Relaxed crystal structures

CuInS2 (Pna21), relaxed in r2SCAN+rVV10:
{"group": "Pna2_1", "cell": {"a": 6.737, "b": 7.758, "c": 6.408}, "sites": [["In", "4a", 0.0871, 0.1242, 0], ["Cu", "4a", 0.0845, 0.6259, 0.0022], ["S", "4a", 0.0927, 0.1393, 0.3879], ["S", "4a", 0.0709, 0.6109, 0.3588]]}

InAlAs2 (Pmc21), relaxed in r2SCAN+rVV10:
{"group": "Pmc2_1", "cell": {"a": 4.13, "b": 7.172, "c": 6.812}, "sites": [["In", "2a", 0, 0.3289, 0], ["Al", "2b", 0.5, 0.8368, -0.0029], ["As", "2a", 0, 0.3203, 0.3868], ["As", "2b", 0.5, 0.849, 0.3577]]}

In3AlAs2P2 (Pmc21), relaxed in r2SCAN+rVV10:
{"group": "Pmc2_1", "cell": {"a": 8.302, "b": 7.17, "c": 6.799}, "sites": [["Al", "2a", 0, 0.8454, 0.003], ["In", "4c", 0.2409, 0.3253, -0.0063], ["In", "2b", 0.5, 0.8378, 0.0041], ["P", "2a", 0, 0.8552, 0.3549], ["As", "4c", 0.2353, 0.3245, 0.3806], ["P", "2b", 0.5, 0.8286, 0.3783]]}
